Relaxed structures: Pnma NiSi(111) on R-3m SnSb2Te4(0001)

3 cells of NiSi(111) on 7 of SnSb2Te4(0001), with [10-1] along [10-10]; the film is strained by +3.3% and −3.2% in the plane and +0.2% along its normal. The learned potential PET-MAD placed the film on the substrate, for up to three pairs of terminations. DFT then relaxed up to 6 Å on each side of the interface, with the rest of the substrate held and the rest of the film rigid, and the same atoms of each slab alone.

The strained slab of Pnma NiSi(111) alone (60 Ni and 60 Si atoms), relaxed in r2SCAN+rVV10:
120
Lattice="0 7.5049 0 -15.1653 -3.7524 0 0 0 25.6" pbc="T T F"
Si -10.948 -0.273 7.111
Si -5.893 3.479 7.111
Si -0.838 7.232 7.111
Si -14.185 -1.513 7.257
Ni -8.738 -0.006 7.304
Si -9.13 2.239 7.257
Ni -13.793 3.746 7.304
Ni -3.683 3.746 7.304
Si -4.075 5.992 7.257
Si -6.518 -0.694 7.355
Si -11.573 3.059 7.355
Si -1.463 3.059 7.355
Ni -11.833 -2.235 7.606
Ni -6.778 1.518 7.606
Ni -1.723 5.27 7.606
Si -9.47 -2.211 7.667
Si -14.525 1.542 7.667
Si -4.415 1.542 7.667
Ni -12.91 0.01 8.376
Ni -2.8 0.01 8.375
Ni -7.855 3.762 8.375
Ni -10.734 1.358 8.734
Ni -0.624 1.358 8.734
Ni -5.679 5.11 8.734
Si -9.005 -0.274 9.477
Si -14.06 3.479 9.477
Si -3.95 3.479 9.477
Ni -6.716 -0.097 9.69
Ni -11.771 3.655 9.69
Ni -1.661 3.655 9.69
Si -11.928 -1.584 9.794
Si -6.873 2.168 9.794
Si -1.818 5.921 9.794
Si -14.505 -0.922 9.852
Si -4.395 -0.922 9.852
Si -9.45 2.83 9.852
Ni -14.703 1.322 10.037
Ni -4.592 1.322 10.037
Ni -9.647 5.074 10.037
Si -12.425 1.471 10.214
Si -2.315 1.471 10.214
Si -7.37 5.223 10.214
Ni -10.694 -0.086 10.979
Ni -0.584 -0.086 10.979
Ni -5.639 3.666 10.979
Ni -13.543 -2.522 11.229
Ni -8.488 1.23 11.229
Ni -3.433 4.983 11.229
Si -6.769 -0.371 11.937
Si -11.824 3.382 11.937
Si -1.714 3.382 11.937
Ni -14.602 -0.209 12.157
Ni -4.492 -0.209 12.157
Ni -9.547 3.544 12.157
Si -9.714 -1.714 12.297
Si -14.769 2.039 12.297
Si -4.659 2.039 12.297
Si -12.293 -1.029 12.383
Si -7.238 2.724 12.383
Si -2.183 6.476 12.383
Ni -12.464 1.218 12.523
Ni -2.354 1.218 12.523
Ni -7.409 4.97 12.523
Si -10.178 1.363 12.747
Si -0.068 1.363 12.747
Si -5.123 5.115 12.747
Ni -8.458 -0.198 13.423
Ni -13.513 3.554 13.423
Ni -3.403 3.554 13.423
Ni -11.315 -2.639 13.717
Ni -6.26 1.113 13.717
Ni -1.205 4.866 13.717
Si -14.663 -0.465 14.43
Si -4.553 -0.465 14.43
Si -9.608 3.287 14.43
Ni -12.37 -0.307 14.641
Ni -2.26 -0.307 14.641
Ni -7.315 3.445 14.641
Si -7.48 -1.793 14.803
Si -10.091 -1.098 14.837
Si -12.535 1.96 14.803
Si -2.425 1.96 14.803
Si -15.146 2.655 14.837
Si -5.036 2.655 14.837
Ni -10.247 1.143 15.016
Ni -0.136 1.143 15.016
Ni -5.191 4.895 15.016
Si -13.004 -2.5 15.204
Si -7.949 1.252 15.204
Si -2.894 5.005 15.204
Ni -6.224 -0.341 15.994
Ni -11.279 3.412 15.994
Ni -1.169 3.412 15.994
Ni -14.206 1.065 16.105
Ni -4.095 1.065 16.105
Ni -9.15 4.817 16.105
Si -12.446 -0.608 16.917
Si -7.391 3.144 16.917
Si -2.336 6.897 16.917
Ni -10.137 -0.487 17.068
Ni -5.082 3.265 17.068
Ni -0.027 7.017 17.068
Ni -13.187 -2.722 17.415
Si -7.932 -1.223 17.407
Ni -8.132 1.031 17.415
Si -10.383 1.727 17.37
Si -0.273 1.727 17.37
Si -12.987 2.53 17.407
Si -2.877 2.53 17.407
Ni -3.077 4.783 17.415
Si -5.328 5.48 17.37
Si -10.9 -2.524 17.734
Si -5.845 1.228 17.734
Si -0.79 4.98 17.734
Ni -14.343 -0.297 18.104
Ni -4.233 -0.297 18.104
Ni -9.288 3.455 18.104
Ni -12.065 0.866 18.505
Ni -1.954 0.866 18.505
Ni -7.009 4.619 18.505
